Relaxed structures: Ni5O8

One point defect at a time was put into Ni5O8: O interstitial; Cu interstitial. The perfect cell has 26 atoms. Its lattice was held, and the atoms relaxed.

Ni5O8 (R-3m), spin-polarized, relaxed in r2SCAN:
{"group": "R-3m", "cell": {"a": 5.652, "c": 14.385}, "sites": [["Ni", "3a", 0, 0, 0], ["Ni", "3b", 0, 0, 0.5], ["Ni", "9d", 0, 0.5, 0.5], ["O", "6c", 0, 0, 0.2327], ["O", "18h", 0.0259, 0.513, 0.7639]]}

A neutral O interstitial in Ni5O8 (R-3m), 26-atom cell, spin-polarized, relaxed in r2SCAN:
27
Lattice="-5.6524 0 0 2.8262 -4.8951 0 0 3.2634 9.5897" pbc="T T T"
Ni -2.808 -4.853 0.019
O 0.018 -3.222 1.264
O -2.808 -3.341 1.36
O -4.325 -0.715 1.36
O -1.292 -0.715 1.36
Ni -1.354 -4.014 2.313
Ni 1.39 -4.014 2.313
Ni 0.018 -1.638 2.313
Ni -2.808 -1.59 2.358
O -1.277 -2.474 3.342
O 1.313 -2.474 3.342
O 0.018 0.042 3.32
O -2.808 0.178 3.342
O 0.018 0.042 4.601
Ni 0.018 -3.222 4.799
O 0.018 -1.733 6.276
O -2.808 -1.59 6.311
O -4.097 0.929 6.276
O -1.519 0.929 6.276
Ni -1.391 -2.408 7.264
Ni 1.427 -2.408 7.264
Ni -2.808 0.046 7.264
Ni 0.018 0.042 7.28
O -2.808 1.673 8.216
O -1.502 -0.836 8.258
O 1.537 -0.836 8.258
O 0.018 1.796 8.258

A neutral O interstitial in Ni5O8 (R-3m), 26-atom cell, spin-polarized, relaxed in PBEsol (doubtful):
27
Lattice="-5.632 0 0 2.816 -4.8775 0 0 3.2516 9.4001" pbc="T T T"
Ni -2.798 -4.836 0.006
O 0.018 -3.21 1.241
O -2.798 -3.313 1.309
O -4.295 -0.72 1.309
O -1.301 -0.72 1.309
Ni -1.353 -4.002 2.265
Ni 1.389 -4.002 2.265
Ni -2.798 -1.584 2.33
Ni 0.018 -1.627 2.265
O 0.018 0.042 3.238
O -1.271 -2.466 3.295
O 1.307 -2.466 3.295
O -2.798 0.179 3.295
O 0.018 0.042 4.522
Ni 0.018 -3.21 4.713
O 0.018 -1.725 6.133
O -4.084 0.925 6.133
O -1.512 0.925 6.133
O -2.798 -1.584 6.171
Ni -1.386 -2.4 7.123
Ni 1.422 -2.4 7.123
Ni -2.798 0.047 7.123
Ni 0.018 0.042 7.127
O -1.48 -0.823 8.115
O 1.516 -0.823 8.115
O -2.798 1.667 8.077
O 0.018 1.771 8.115

A neutral Cu interstitial in Ni5O8 (R-3m), 26-atom cell, spin-polarized, relaxed in r2SCAN (doubtful):
{"group": "C2/m", "cell": {"a": 9.79, "b": 5.652, "c": 10.13, "beta": 108.79}, "sites": [["Cu", "2c", 0, 0, 0.5], ["Ni", "2a", 0, 0, 0], ["Ni", "2d", 0, 0.5, 0.5], ["Ni", "4i", 0.238, 0.5, 0.2367], ["Ni", "4i", 0.2453, 0, 0.2532], ["Ni", "8j", 0.0066, 0.2511, 0.7527], ["O", "4i", 0.0982, 0, 0.3582], ["O", "4i", 0.1003, 0.5, 0.3521], ["O", "4i", 0.112, 0, 0.8575], ["O", "4i", 0.1152, 0.5, 0.852], ["O", "8j", 0.1167, 0.2319, 0.1446], ["O", "8j", 0.1245, 0.2568, 0.6396]]}

A neutral Cu interstitial in Ni5O8 (R-3m), 26-atom cell, spin-polarized, relaxed in PBEsol (doubtful):
{"group": "C2/m", "cell": {"a": 9.755, "b": 5.632, "c": 9.947, "beta": 109.08}, "sites": [["Cu", "2c", 0, 0, 0.5], ["Ni", "2a", 0, 0, 0], ["Ni", "2d", 0, 0.5, 0.5], ["Ni", "4i", 0.237, 0.5, 0.2366], ["Ni", "4i", 0.243, 0, 0.2523], ["Ni", "8j", 0.0096, 0.2516, 0.7556], ["O", "4i", 0.0991, 0.5, 0.3524], ["O", "4i", 0.1007, 0, 0.3537], ["O", "4i", 0.1167, 0, 0.8622], ["O", "4i", 0.1258, 0.5, 0.8537], ["O", "8j", 0.1169, 0.2327, 0.1411], ["O", "8j", 0.1282, 0.258, 0.6403]]}
